Relaxed structures: Pnma P2O5(100) on F-43m BeS(110)

1 cell of P2O5(100) on 2 of BeS(110), with [010] along [001]; the film is strained by −0.5% and −3.0% in the plane and +1.2% along its normal. The learned potential PET-MAD placed the film on the substrate, for up to three pairs of terminations. DFT then relaxed up to 6 Å on each side of the interface, with the rest of the substrate held and the rest of the film rigid, and the same atoms of each slab alone.

The interface (22 Be, 40 O, 16 P and 22 S atoms), relaxed in r2SCAN+rVV10:
100
Lattice="0 4.8647 0 -6.8798 0 0 0 0 51.2" pbc="T T F"
S -5.162 3.59 6.657
S -1.722 3.59 6.657
Be -3.442 4.526 7.149
Be -0.002 4.526 7.149
Be -5.158 2.434 8.407
Be -1.718 2.434 8.407
S -6.878 1.22 8.465
S -3.438 1.22 8.465
S -5.159 3.641 10.163
S -1.72 3.641 10.163
Be -6.879 4.861 10.194
Be -3.439 4.861 10.194
S -3.44 1.216 11.887
S 0 1.216 11.887
Be -5.16 2.432 11.887
Be -1.72 2.432 11.887
Be -3.44 0 13.607
Be 0 0 13.607
S -5.16 3.648 13.607
S -1.72 3.648 13.607
S -3.44 1.216 15.327
S 0 1.216 15.327
Be -5.16 2.432 15.327
Be -1.72 2.432 15.327
Be -3.44 0 17.047
Be 0 0 17.047
S -5.16 3.648 17.047
S -1.72 3.648 17.047
S -3.44 1.216 18.767
S 0 1.216 18.767
Be -5.16 2.432 18.767
Be -1.72 2.432 18.767
S -5.168 3.64 20.486
S -1.729 3.638 20.499
Be -3.446 4.859 20.467
Be -0.012 4.86 20.48
S -3.452 1.219 22.203
S -0.02 1.21 22.198
Be -5.195 2.43 22.231
Be -1.718 2.436 22.263
Be -3.447 4.536 23.527
Be -0.041 4.757 23.81
S -5.181 3.602 23.958
S -1.746 3.584 24.026
O -0.064 0.87 25.258
P -6.339 0.911 26.571
O -5.441 2.16 26.833
O -5.381 4.59 26.911
O -2.916 0.905 27.107
O -0.435 0.917 27.806
P -5.388 3.345 27.866
P -1.964 0.902 28.187
O -3.876 3.313 28.273
O -6.381 3.331 28.915
O -1.976 2.11 29.207
O -1.973 4.544 29.19
P -2.914 3.329 29.509
O -4.687 0.904 29.794
O -3.464 3.338 30.856
P -5.214 0.887 31.15
O -6.161 2.084 31.503
O -6.142 4.523 31.458
O -1.733 0.921 31.708
O -4.229 0.885 32.364
P -6.154 3.325 32.472
P -2.711 0.895 32.766
O -0.792 3.317 32.873
O -5.176 3.355 33.531
O -2.718 4.52 33.738
O -2.702 2.094 33.777
P -1.779 3.321 34.082
O -0.069 0.902 34.379
O -1.249 3.335 35.437
P -6.42 0.925 35.735
O -5.501 2.155 36.034
O -5.477 4.594 36.079
O -3.023 0.89 36.284
O -0.53 0.925 36.942
P -5.488 3.352 37.048
P -2.047 0.916 37.345
O -3.972 3.358 37.451
O -6.463 3.325 38.109
O -2.042 2.158 38.313
O -2.064 4.586 38.362
P -2.989 3.355 38.667
O -4.723 0.912 38.981
O -3.521 3.338 40.02
P -5.3 0.915 40.317
O -6.25 2.127 40.6
O -6.249 4.566 40.599
O -1.863 0.915 40.941
O -4.367 0.915 41.58
P -6.306 3.347 41.604
O -0.966 3.347 41.935
P -2.851 0.914 41.994
O -5.385 3.346 42.712
O -2.815 2.123 43.007
O -2.821 4.563 42.999
P -1.842 3.346 43.261
O -1.164 3.353 44.529

The strained slab of Pnma P2O5(100) alone (40 O and 16 P atoms), relaxed in r2SCAN+rVV10:
56
Lattice="0 4.8647 0 -6.8798 0 0 0 0 33.6" pbc="T T F"
O -0.218 0.881 7.191
P -6.413 0.876 8.454
O -5.439 2.099 8.71
O -5.438 4.521 8.712
O -2.876 0.877 9.006
P -5.409 3.309 9.719
O -0.411 0.877 9.783
P -1.951 0.877 10.113
O -3.893 3.309 10.137
O -6.395 3.308 10.775
O -2.006 2.098 11.115
O -2.007 4.524 11.117
P -2.96 3.31 11.4
O -4.728 0.883 11.685
O -3.534 3.311 12.737
P -5.259 0.867 13.039
O -6.188 4.503 13.349
O -6.207 2.064 13.395
O -1.779 0.901 13.6
O -4.275 0.865 14.255
P -6.2 3.305 14.364
P -2.757 0.874 14.658
O -0.838 3.296 14.765
O -5.223 3.335 15.422
O -2.764 4.5 15.629
O -2.748 2.074 15.668
P -1.825 3.3 15.973
O -0.114 0.881 16.271
O -1.295 3.314 17.329
P -6.466 0.905 17.626
O -5.547 2.135 17.925
O -5.523 4.573 17.971
O -3.069 0.87 18.176
O -0.576 0.904 18.833
P -5.534 3.332 18.94
P -2.093 0.895 19.237
O -4.018 3.337 19.343
O -6.509 3.305 20
O -2.088 2.138 20.205
O -2.11 4.565 20.253
P -3.035 3.334 20.558
O -4.769 0.891 20.873
O -3.567 3.318 21.912
P -5.346 0.895 22.208
O -6.296 2.107 22.491
O -6.295 4.546 22.491
O -1.909 0.894 22.832
O -4.413 0.895 23.471
P -6.352 3.326 23.495
O -1.012 3.326 23.826
P -2.897 0.893 23.886
O -5.431 3.325 24.604
O -2.861 2.102 24.899
O -2.867 4.543 24.891
P -1.888 3.326 25.153
O -1.21 3.333 26.42
